Relaxed structures from a DFT study of these cases:
- solid C14H36N8Si (SMILES CN(C)C(=N[Si](N=C(N(C)C)N(C)C)(N(C)C)N(C)C)N(C)C); molecular crystal, 4 formula units per primitive cell, hypothetical packing copied from the Ge analogue
- gaseous C14H36N8Si (SMILES CN(C)C(=N[Si](N=C(N(C)C)N(C)C)(N(C)C)N(C)C)N(C)C); 4 formula units per primitive cell, hypothetical packing copied from the Ge analogue

They can include metastable forms, forms that only their symmetry keeps from distorting, and reference structures, such as a clean host or a free molecule. Many lattices were held, and may come from another functional.

The crystal (C14H36N8Si), relaxed in rev-vdW-DF2 with the lattice free:
{"group": "P2_1/c", "cell": {"a": 8.601, "b": 15.659, "c": 15.652, "beta": 111.88}, "sites": [["C", "4e", 0.0366, 0.1734, 0.1088], ["C", "4e", 0.0847, 0.2086, 0.8522], ["C", "4e", 0.1217, 0.1066, 0.4945], ["C", "4e", 0.1247, 0.5786, 0.1465], ["C", "4e", 0.1563, 0.6255, 0.001], ["C", "4e", 0.1783, 0.5884, 0.5082], ["C", "4e", 0.1884, 0.5157, 0.7437], ["C", "4e", 0.2245, 0.1613, 0.7536], ["C", "4e", 0.2498, 0.6715, 0.3912], ["C", "4e", 0.3524, 0.5267, 0.3814], ["C", "4e", 0.3791, 0.7053, 0.124], ["C", "4e", 0.4208, 0.6132, 0.7886], ["C", "4e", 0.449, 0.6198, 0.0136], ["C", "4e", 0.4644, 0.1485, 0.1012], ["H", "4e", 0.0377, 0.7153, 0.6411], ["H", "4e", 0.053, 0.5102, 0.7283], ["H", "4e", 0.0555, 0.5196, 0.1482], ["H", "4e", 0.0557, 0.2273, 0.0681], ["H", "4e", 0.0692, 0.1948, 0.1802], ["H", "4e", 0.1143, 0.6247, 0.1976], ["H", "4e", 0.1213, 0.121, 0.1078], ["H", "4e", 0.1268, 0.523, 0.4912], ["H", "4e", 0.1276, 0.6164, 0.5573], ["H", "4e", 0.1413, 0.2266, 0.3588], ["H", "4e", 0.1587, 0.0442, 0.529], ["H", "4e", 0.168, 0.1706, 0.9115], ["H", "4e", 0.1688, 0.157, 0.5467], ["H", "4e", 0.1809, 0.1135, 0.4435], ["H", "4e", 0.2097, 0.1224, 0.6927], ["H", "4e", 0.2109, 0.5014, 0.6798], ["H", "4e", 0.2232, 0.5095, 0.3718], ["H", "4e", 0.2533, 0.0354, 0.2941], ["H", "4e", 0.2575, 0.5622, 0.165], ["H", "4e", 0.2782, 0.2243, 0.7457], ["H", "4e", 0.2807, 0.7199, 0.1506], ["H", "4e", 0.3149, 0.5841, 0.542], ["H", "4e", 0.319, 0.1311, 0.815], ["H", "4e", 0.3585, 0.1056, 0.0651], ["H", "4e", 0.3677, 0.517, 0.3149], ["H", "4e", 0.4043, 0.5668, 0.9645], ["H", "4e", 0.4116, 0.7351, 0.5959], ["H", "4e", 0.4332, 0.1005, 0.4306], ["H", "4e", 0.4343, 0.2127, 0.0715], ["H", "4e", 0.4382, 0.0177, 0.9319], ["H", "4e", 0.4386, 0.6013, 0.7229], ["H", "4e", 0.4587, 0.6793, 0.8102], ["H", "4e", 0.4761, 0.675, 0.977], ["H", "4e", 0.4799, 0.1517, 0.1748], ["H", "4e", 0.4919, 0.6846, 0.1823], ["H", "4e", 0.4924, 0.0689, 0.6595], ["N", "4e", 0.0588, 0.6139, 0.0533], ["N", "4e", 0.0661, 0.1686, 0.7655], ["N", "4e", 0.0907, 0.6204, 0.9122], ["N", "4e", 0.1343, 0.6423, 0.427], ["N", "4e", 0.2391, 0.7403, 0.3442], ["N", "4e", 0.2473, 0.6006, 0.7766], ["N", "4e", 0.3262, 0.6392, 0.0537], ["N", "4e", 0.3875, 0.6156, 0.4111], ["Si", "4e", 0.1317, 0.6645, 0.8229]]}

A free molecule (14 C, 36 H, 8 N and 1 Si atoms), relaxed in rev-vdW-DF2:
59
pbc="F F F"
H -4.487 2.111 -0.889
H -4.331 1.006 0.503
H -4.263 2.776 0.756
H -0.938 3.048 -0.871
H -2.442 3.957 -0.519
H -2.329 2.913 -1.975
H -2.524 1.168 2.242
H -1.717 -0.35 2.734
H -3.489 -0.321 2.486
H -2.118 -1.848 -0.63
H -1.147 -2.031 0.853
H -2.925 -2.242 0.923
H 2.44 1.471 -0.327
H 2.338 2.902 0.751
H 0.889 2.323 -0.13
H -0.033 2.344 2.287
H 1.532 2.531 3.134
H 0.549 1.055 3.382
H 3.639 -1.175 3.266
H 2.417 -0.714 4.489
H 2.992 0.488 3.295
H 0.552 -2.631 1.917
H 1.382 -2.78 3.498
H 2.31 -2.912 1.967
H -0.647 -3.841 -1.084
H 0.88 -3.218 -0.37
H 0.892 -4.038 -1.961
H 0.079 -2.825 -3.926
H -0.532 -1.158 -3.72
H -1.52 -2.549 -3.181
H 1.961 2.378 -2.633
H 0.202 2.014 -2.678
H 1.24 1.643 -4.088
H 2.713 -0.312 -3.994
H 2.738 -1.302 -2.506
H 3.54 0.298 -2.533
N -0.936 0.513 -1.085
N 1.239 -0.849 0.227
C -1.858 0.688 -0.207
C 1.455 -0.24 1.337
N -2.529 1.915 -0.104
N -2.325 -0.257 0.713
N 1.531 1.144 1.528
N 1.666 -0.959 2.524
N 0.155 -2.062 -1.951
N 1.407 0.324 -2.449
C -3.976 1.952 0.081
C -2.032 3.014 -0.913
C -2.529 0.079 2.112
C -2.111 -1.666 0.452
C 1.808 2.002 0.394
C 0.865 1.799 2.642
C 2.73 -0.565 3.442
C 1.468 -2.396 2.47
C 0.324 -3.344 -1.308
C -0.484 -2.151 -3.249
C 1.192 1.65 -2.979
C 2.653 -0.273 -2.886
Si 0.446 -0.496 -1.257

A free molecule (14 C, 36 H, 8 N and 1 Si atoms), relaxed in rev-vdW-DF2:
59
pbc="F F F"
H -1.605 -2.26 4.183
H -1.88 -0.505 4.013
H -3.198 -1.655 3.639
H -1.511 -2.855 0.561
H -2.668 -3.332 1.844
H -0.901 -3.53 2.092
H -2.879 0.59 1.993
H -2.08 2.06 1.362
H -2.276 1.837 3.127
H 1.268 0.902 2.455
H 0.512 2.055 1.328
H 0.228 2.218 3.089
H -0.203 -1.25 -2.616
H -1.937 -1.659 -2.83
H -1.152 -1.846 -1.231
H -3.092 1.365 -1.089
H -3.16 -0.345 -0.569
H -3.654 0.104 -2.229
H -1.047 3.128 -3.781
H -2.478 3.513 -2.781
H -2.229 1.85 -3.391
H 0.34 3.238 -0.384
H -0.618 4.408 -1.346
H 0.791 3.566 -2.076
H 4.755 -0.447 0.811
H 3.417 -1.577 1.167
H 3.737 -0.193 2.255
H 3.168 2.173 1.315
H 2.509 2.207 -0.357
H 4.222 1.779 -0.068
H 3.702 -2.322 -2.091
H 3.231 -0.599 -2.173
H 2.385 -1.811 -3.182
H 0.828 -3.481 -1.919
H 0.748 -3.273 -0.136
H 2.238 -3.893 -0.91
N 0.299 -1.118 0.982
N 0.615 0.819 -1.12
C -0.644 -0.684 1.739
C -0.566 1.08 -1.556
N -1.658 -1.541 2.19
N -0.792 0.622 2.222
N -1.565 0.15 -1.865
N -0.971 2.401 -1.793
N 2.808 0.281 0.393
N 1.894 -1.82 -1.105
C -2.111 -1.482 3.576
C -1.682 -2.885 1.642
C -2.073 1.309 2.178
C 0.364 1.494 2.268
C -1.193 -1.223 -2.143
C -2.937 0.331 -1.42
C -1.724 2.737 -2.996
C -0.063 3.457 -1.378
C 3.716 -0.518 1.192
C 3.187 1.673 0.32
C 2.841 -1.628 -2.184
C 1.399 -3.174 -1.014
Si 1.345 -0.44 -0.204
